Relaxed crystal structures

Zn2GaCr3Se8 (R-3m), relaxed in r2SCAN:
{"group": "R-3m", "cell": {"a": 7.475, "c": 18.331}, "sites": [["Zn", "6c", 0, 0, 0.3759], ["Ga", "3a", 0, 0, 0], ["Cr", "9d", 0.5, 0, 0.5], ["Se", "6c", 0, 0, 0.2411], ["Se", "18h", 0.1551, 0.8449, 0.0879]]}

Cu2Cr3SbSe8 (R-3m), relaxed in r2SCAN:
{"group": "R-3m", "cell": {"a": 7.419, "c": 18.581}, "sites": [["Cu", "6c", 0, 0, 0.3697], ["Sb", "3a", 0, 0, 0], ["Cr", "9d", 0.5, 0, 0.5], ["Se", "6c", 0, 0, 0.2412], ["Se", "18h", 0.1631, 0.8369, 0.0911]]}

Cu2Cr3SbS8 (R-3m), relaxed in r2SCAN:
{"group": "R-3m", "cell": {"a": 7.05, "c": 17.534}, "sites": [["Cu", "6c", 0, 0, 0.3702], ["Sb", "3a", 0, 0, 0], ["Cr", "9d", 0.5, 0, 0.5], ["S", "6c", 0, 0, 0.2406], ["S", "18h", 0.162, 0.838, 0.0899]]}

Zn2GaCr3O8 (R-3m), relaxed in r2SCAN:
{"group": "R-3m", "cell": {"a": 5.869, "c": 14.498}, "sites": [["Zn", "6c", 0, 0, 0.3747], ["Ga", "3a", 0, 0, 0], ["Cr", "9d", 0.5, 0, 0.5], ["O", "6c", 0, 0, 0.2388], ["O", "18h", 0.1513, 0.8487, 0.0868]]}

Zn2AlCr3Te8 (R-3m), relaxed in r2SCAN:
{"group": "R-3m", "cell": {"a": 8.102, "c": 19.757}, "sites": [["Zn", "6c", 0, 0, 0.3762], ["Al", "3a", 0, 0, 0], ["Cr", "9d", 0.5, 0, 0.5], ["Te", "6c", 0, 0, 0.2411], ["Te", "18h", 0.155, 0.845, 0.0873]]}

Mg2AlCr3Te8 (P-4m2), relaxed in r2SCAN:
{"group": "P-4m2", "cell": {"a": 5.726, "c": 11.449}, "sites": [["Cr", "1a", 0, 0, 0], ["Cr", "2g", 0, 0.5, 0.2485], ["Mg", "2g", 0, 0.5, 0.7514], ["Al", "1c", 0.5, 0.5, 0.5], ["Te", "2g", 0, 0.5, 0.0124], ["Te", "2g", 0, 0.5, 0.487], ["Te", "2e", 0, 0, 0.2392], ["Te", "2f", 0.5, 0.5, 0.264]]}

Mg2AlCr3O8 (R-3m), relaxed in r2SCAN:
{"group": "R-3m", "cell": {"a": 5.854, "c": 14.313}, "sites": [["Mg", "6c", 0, 0, 0.3753], ["Al", "3a", 0, 0, 0], ["Cr", "9d", 0.5, 0, 0.5], ["O", "6c", 0, 0, 0.2391], ["O", "18h", 0.1486, 0.8514, 0.0836]]}

Mg2AlCr3O8 (R-3m), relaxed in HSE06:
{"group": "R-3m", "cell": {"a": 5.852, "c": 14.273}, "sites": [["Mg", "6c", 0, 0, 0.3752], ["Al", "3a", 0, 0, 0], ["Cr", "9d", 0.5, 0, 0.5], ["O", "6c", 0, 0, 0.2386], ["O", "18h", 0.1485, 0.8515, 0.084]]}

Mg3Cr2ReO8 (P-4m2), relaxed in r2SCAN:
{"group": "P-4m2", "cell": {"a": 4.044, "c": 8.629}, "sites": [["Re", "1a", 0, 0, 0], ["Cr", "2g", 0, 0.5, 0.2574], ["Mg", "2g", 0, 0.5, 0.7098], ["Mg", "1c", 0.5, 0.5, 0.5], ["O", "2g", 0, 0.5, 0.0107], ["O", "2g", 0, 0.5, 0.4762], ["O", "2e", 0, 0, 0.2367], ["O", "2f", 0.5, 0.5, 0.2666]]}

Cu3Cr3S4I4 (R3m), relaxed in r2SCAN:
{"group": "R3m", "cell": {"a": 7.525, "c": 19.154}, "sites": [["Cu", "3a", 0, 0, 0.334], ["Cu", "3a", 0, 0, 0.5611], ["Cu", "3a", 0, 0, 0.9433], ["Cr", "9b", 0.497, 0.503, 0.4958], ["S", "3a", 0, 0, 0.2196], ["S", "9b", 0.8415, 0.1585, 0.89], ["I", "3a", 0, 0, 0.7362], ["I", "9b", 0.1603, 0.8397, 0.0674]]}

Al3Cr3P2Te6 (R-3m), relaxed in r2SCAN:
{"group": "R-3m", "cell": {"a": 7.876, "c": 19.129}, "sites": [["Al", "6c", 0, 0, 0.3475], ["Al", "3a", 0, 0, 0], ["Cr", "9d", 0.5, 0, 0.5], ["P", "6c", 0, 0, 0.2251], ["Te", "18h", 0.1617, 0.8383, 0.084]]}

Li3Cr3S4I4 (R3m), relaxed in r2SCAN:
{"group": "R3m", "cell": {"a": 7.608, "c": 20.041}, "sites": [["Li", "3a", 0, 0, 0.337], ["Li", "3a", 0, 0, 0.5357], ["Li", "3a", 0, 0, 0.9651], ["Cr", "9b", 0.4945, 0.5055, 0.5022], ["S", "3a", 0, 0, 0.2206], ["S", "9b", 0.8489, 0.1511, 0.894], ["I", "3a", 0, 0, 0.7464], ["I", "9b", 0.1626, 0.8374, 0.0794]]}

Li3Cr3Te4I4 (R3m), relaxed in r2SCAN:
{"group": "R3m", "cell": {"a": 8.101, "c": 21.525}, "sites": [["Li", "3a", 0, 0, 0.3615], ["Li", "3a", 0, 0, 0.5168], ["Li", "3a", 0, 0, 0.9893], ["Cr", "9b", 0.4955, 0.5045, 0.5052], ["Te", "3a", 0, 0, 0.2346], ["Te", "9b", 0.8416, 0.1584, 0.9081], ["I", "3a", 0, 0, 0.7615], ["I", "9b", 0.16, 0.84, 0.0885]]}
